Relaxed structures: Ra2AsI

One point defect at a time was put into Ra2AsI: I vacancy; I interstitial. The perfect cell has 28 atoms. Its lattice was held, and the atoms relaxed.

Ra2AsI (R-3m), relaxed in r2SCAN+D3(BJ):
{"group": "R-3m", "cell": {"a": 4.953, "c": 25.578}, "sites": [["As", "3a", 0, 0, 0], ["I", "3b", 0, 0, 0.5], ["Ra", "6c", 0, 0, 0.2651]]}

A neutral I vacancy in Ra2AsI (R-3m), 28-atom cell, spin-polarized, relaxed in r2SCAN:
{"group": "R-3", "cell": {"a": 13.18, "c": 25.786}, "sites": [["As", "3a", 0, 0, 0], ["As", "18f", 0.0466, 0.2381, 0.6671], ["I", "18f", 0.0471, 0.2374, 0.1666], ["Ra", "6c", 0, 0, 0.2651], ["Ra", "18f", 0.047, 0.2365, 0.4015], ["Ra", "18f", 0.0476, 0.2382, 0.9321]]}

A neutral I vacancy in Ra2AsI (R-3m), 28-atom cell, spin-polarized, relaxed in PBEsol:
{"group": "R-3", "cell": {"a": 12.968, "c": 25.331}, "sites": [["As", "3b", 0, 0, 0.5], ["As", "18f", 0.0464, 0.8086, 0.1671], ["I", "18f", 0.0473, 0.8094, 0.6667], ["Ra", "6c", 0, 0, 0.2359], ["Ra", "18f", 0.0468, 0.81, 0.902], ["Ra", "18f", 0.0476, 0.8096, 0.4312]]}

A neutral I vacancy in Ra2AsI (R-3m), 28-atom cell, spin-polarized, relaxed in r2SCAN+D3(BJ):
{"group": "R-3", "cell": {"a": 13.105, "c": 25.578}, "sites": [["As", "3b", 0, 0, 0.5], ["As", "18f", 0.0463, 0.8083, 0.1673], ["I", "18f", 0.0472, 0.8097, 0.6666], ["Ra", "6c", 0, 0, 0.2355], ["Ra", "18f", 0.0467, 0.811, 0.9021], ["Ra", "18f", 0.0477, 0.8094, 0.4317]]}

A neutral I interstitial in Ra2AsI (R-3m), 28-atom cell, spin-polarized, relaxed in r2SCAN:
{"group": "R3", "cell": {"a": 13.18, "c": 25.786}, "sites": [["As", "3a", 0, 0, 0.1397], ["As", "9b", 0.0439, 0.2346, 0.8107], ["As", "9b", 0.1436, 0.716, 0.1395], ["I", "3a", 0, 0, 0.27], ["I", "3a", 0, 0, 0.6409], ["I", "9b", 0.0412, 0.4343, 0.9803], ["I", "9b", 0.1421, 0.7086, 0.6441], ["Ra", "3a", 0, 0, 0.4057], ["Ra", "3a", 0, 0, 0.879], ["Ra", "9b", 0.0445, 0.2411, 0.0754], ["Ra", "9b", 0.0498, 0.2351, 0.5416], ["Ra", "9b", 0.1293, 0.7173, 0.8771], ["Ra", "9b", 0.1439, 0.7101, 0.4073]]}

A neutral I interstitial in Ra2AsI (R-3m), 28-atom cell, spin-polarized, relaxed in PBEsol:
{"group": "R3", "cell": {"a": 12.968, "c": 25.331}, "sites": [["As", "3a", 0, 0, 0.8575], ["As", "9b", 0.0492, 0.8101, 0.5274], ["As", "9b", 0.1423, 0.4324, 0.8562], ["I", "3a", 0, 0, 0.3593], ["I", "3a", 0, 0, 0.7308], ["I", "9b", 0.044, 0.8105, 0.0226], ["I", "9b", 0.1017, 0.377, 0.3531], ["Ra", "3a", 0, 0, 0.1205], ["Ra", "3a", 0, 0, 0.595], ["Ra", "9b", 0.0433, 0.8105, 0.2604], ["Ra", "9b", 0.0509, 0.795, 0.7886], ["Ra", "9b", 0.1391, 0.4282, 0.5914], ["Ra", "9b", 0.1478, 0.4317, 0.1245]]}

A neutral I interstitial in Ra2AsI (R-3m), 28-atom cell, spin-polarized, relaxed in r2SCAN+D3(BJ):
{"group": "R3", "cell": {"a": 13.105, "c": 25.578}, "sites": [["As", "3a", 0, 0, 0.7172], ["As", "9b", 0.0496, 0.8103, 0.3844], ["As", "9b", 0.1423, 0.4322, 0.713], ["I", "3a", 0, 0, 0.2161], ["I", "3a", 0, 0, 0.5873], ["I", "9b", 0.0426, 0.8092, 0.8796], ["I", "9b", 0.1022, 0.3755, 0.2105], ["Ra", "3a", 0, 0, 0.4516], ["Ra", "3a", 0, 0, 0.9777], ["Ra", "9b", 0.043, 0.8103, 0.1168], ["Ra", "9b", 0.0507, 0.7957, 0.6463], ["Ra", "9b", 0.137, 0.4258, 0.4487], ["Ra", "9b", 0.1485, 0.4316, 0.9819]]}

A neutral I interstitial in Ra2AsI (R-3m), 28-atom cell, spin-polarized, relaxed in HSE06:
{"group": "R3", "cell": {"a": 13.158, "c": 25.799}, "sites": [["As", "3a", 0, 0, 0.1397], ["As", "9b", 0.0439, 0.2346, 0.8108], ["As", "9b", 0.1437, 0.7159, 0.1396], ["I", "3a", 0, 0, 0.2697], ["I", "3a", 0, 0, 0.641], ["I", "9b", 0.0405, 0.4346, 0.9804], ["I", "9b", 0.1414, 0.7074, 0.6441], ["Ra", "3a", 0, 0, 0.4061], ["Ra", "3a", 0, 0, 0.8788], ["Ra", "9b", 0.0448, 0.2423, 0.0754], ["Ra", "9b", 0.0496, 0.2351, 0.5416], ["Ra", "9b", 0.1293, 0.7171, 0.8766], ["Ra", "9b", 0.144, 0.7103, 0.4076]]}
